Relaxed structures from a DFT study of an NbOI2-type monolayer of NbOI2; at +2% strain along the metal-oxygen chain axis with the other axis held

They can include metastable forms, forms that only their symmetry keeps from distorting, and reference structures, such as a clean host or a free molecule. Many lattices were held, and may come from another functional.

A free-standing sheet (4 I, 2 Nb and 2 O atoms), relaxed in r2SCAN+rVV10:
8
Lattice="3.9717 0 0 0 7.5112 0 0 0 19" pbc="T T F"
I 0.051 0 7.205
I 0.051 3.756 7.619
Nb 0.051 1.561 9.5
O 2.036 1.584 9.5
O 2.036 5.927 9.5
Nb 0.051 5.95 9.5
I 0.051 3.756 11.381
I 0.051 0 11.795

A free-standing sheet (4 I, 2 Nb and 2 O atoms), relaxed in r2SCAN+rVV10:
8
Lattice="3.9717 0 0 0 7.5112 0 0 0 19" pbc="T T F"
I 0.007 0 7.241
I 3.948 3.755 7.66
Nb 0.201 1.561 9.533
O 2.004 1.587 9.533
O 2.004 5.924 9.533
Nb 0.201 5.95 9.533
I 3.948 3.756 11.406
I 0.007 0 11.824

A free-standing sheet (4 I, 2 Nb and 2 O atoms), relaxed in r2SCAN+rVV10:
8
Lattice="3.9717 0 0 0 7.5112 0 0 0 19" pbc="T T F"
I 0.051 0 7.203
I 0.051 3.756 7.631
O 2.046 1.566 9.5
Nb 3.854 1.556 9.5
O 2.026 5.945 9.5
Nb 0.219 5.955 9.5
I 0.051 3.756 11.369
I 0.051 0 11.797

A free-standing sheet (4 I, 2 Nb and 2 O atoms), relaxed in r2SCAN+rVV10 while held at one point of the path of reversal:
8
Lattice="3.9717 0 0 0 7.5112 0 0 0 19" pbc="T T F"
I 0.051 0 7.235
I 0.05 3.756 7.664
O 2.046 1.566 9.533
Nb 3.854 1.557 9.533
O 2.027 5.945 9.533
Nb 0.219 5.955 9.533
I 0.051 3.755 11.402
I 0.05 0 11.83

A free-standing sheet (4 I, 2 Nb and 2 O atoms), relaxed in r2SCAN:
8
Lattice="3.9938 0 0 0 7.55 0 0 0 19" pbc="T T F"
I 0.051 0 7.208
I 0.051 3.775 7.622
Nb 0.051 1.569 9.5
O 2.048 1.592 9.5
Nb 0.051 5.981 9.5
O 2.048 5.958 9.5
I 0.051 3.775 11.378
I 0.051 0 11.792

A free-standing sheet (4 I, 2 Nb and 2 O atoms), relaxed in r2SCAN:
8
Lattice="3.9938 0 0 0 7.55 0 0 0 19" pbc="T T F"
I 0.005 0 7.244
I 3.968 3.775 7.663
Nb 0.213 1.569 9.533
O 2.008 1.595 9.533
Nb 0.213 5.981 9.533
O 2.008 5.955 9.533
I 3.968 3.775 11.403
I 0.005 0 11.821

A free-standing sheet (4 I, 2 Nb and 2 O atoms), relaxed in r2SCAN:
8
Lattice="3.9938 0 0 0 7.55 0 0 0 19" pbc="T T F"
I 0.051 0 7.205
I 0.051 3.775 7.634
O 2.066 1.572 9.5
Nb 3.864 1.564 9.5
Nb 0.231 5.986 9.5
O 2.03 5.978 9.5
I 0.051 3.775 11.366
I 0.051 0 11.795

A free-standing sheet (4 I, 2 Nb and 2 O atoms), relaxed in r2SCAN while held at one point of the path of reversal:
8
Lattice="3.9938 0 0 0 7.55 0 0 0 19" pbc="T T F"
I 0.051 0 7.238
I 0.051 3.775 7.667
O 2.066 1.572 9.533
Nb 3.864 1.564 9.533
Nb 0.231 5.986 9.533
O 2.03 5.978 9.533
I 0.051 3.775 11.399
I 0.05 0 11.827

A free-standing sheet (4 I, 2 Nb and 2 O atoms), relaxed in PBEsol:
8
Lattice="3.937 0 0 0 7.4664 0 0 0 19" pbc="T T F"
I 0.05 0 7.226
I 0.05 3.733 7.64
Nb 0.05 1.557 9.5
O 2.019 1.584 9.5
Nb 0.05 5.91 9.5
O 2.019 5.883 9.5
I 0.05 3.733 11.36
I 0.05 0 11.774

A free-standing sheet (4 I, 2 Nb and 2 O atoms), relaxed in PBEsol:
8
Lattice="3.937 0 0 0 7.4664 0 0 0 19" pbc="T T F"
I 0.012 0 7.263
I 3.921 3.733 7.679
Nb 0.175 1.557 9.533
O 1.998 1.586 9.533
Nb 0.175 5.909 9.533
O 1.998 5.88 9.532
I 3.921 3.734 11.386
I 0.012 0 11.803

A free-standing sheet (4 I, 2 Nb and 2 O atoms), relaxed in PBEsol:
8
Lattice="3.937 0 0 0 7.4664 0 0 0 19" pbc="T T F"
I 0.05 0 7.225
I 0.05 3.733 7.65
O 2.016 1.569 9.5
Nb 3.843 1.553 9.5
Nb 0.194 5.913 9.5
O 2.021 5.898 9.5
I 0.05 3.733 11.35
I 0.05 0 11.775

A free-standing sheet (4 I, 2 Nb and 2 O atoms), relaxed in PBEsol while held at one point of the path of reversal:
8
Lattice="3.937 0 0 0 7.4664 0 0 0 19" pbc="T T F"
I 0.05 0 7.258
I 0.05 3.733 7.683
O 2.016 1.569 9.532
Nb 3.843 1.553 9.533
Nb 0.194 5.913 9.533
O 2.021 5.898 9.533
I 0.05 3.733 11.383
I 0.05 0 11.807

A free-standing sheet (4 I, 2 Nb and 2 O atoms), relaxed in LDA:
8
Lattice="3.9104 0 0 0 7.4022 0 0 0 19" pbc="T T F"
I 0.05 0 7.236
I 0.05 3.701 7.648
Nb 0.05 1.544 9.5
O 2.005 1.571 9.5
O 2.005 5.831 9.5
Nb 0.05 5.858 9.5
I 0.05 3.701 11.352
I 0.05 0 11.764

A free-standing sheet (4 I, 2 Nb and 2 O atoms), relaxed in LDA:
8
Lattice="3.9104 0 0 0 7.4022 0 0 0 19" pbc="T T F"
I 0.016 0 7.273
I 3.902 3.701 7.686
Nb 0.153 1.545 9.533
O 1.993 1.572 9.533
O 1.993 5.83 9.533
Nb 0.153 5.857 9.533
I 3.902 3.701 11.379
I 0.017 0 11.793

A free-standing sheet (4 I, 2 Nb and 2 O atoms), relaxed in LDA:
8
Lattice="3.9104 0 0 0 7.4022 0 0 0 19" pbc="T T F"
I 0.05 0 7.236
I 0.05 3.701 7.656
Nb 3.839 1.542 9.5
O 1.995 1.56 9.5
O 2.015 5.843 9.5
Nb 0.171 5.861 9.5
I 0.05 3.701 11.344
I 0.05 0 11.764

A free-standing sheet (4 I, 2 Nb and 2 O atoms), relaxed in LDA while held at one point of the path of reversal:
8
Lattice="3.9104 0 0 0 7.4022 0 0 0 19" pbc="T T F"
I 0.05 -0.001 7.269
I 0.049 3.701 7.689
Nb 3.839 1.541 9.533
O 1.995 1.56 9.532
O 2.015 5.843 9.534
Nb 0.171 5.861 9.533
I 0.05 3.701 11.377
I 0.05 0 11.796
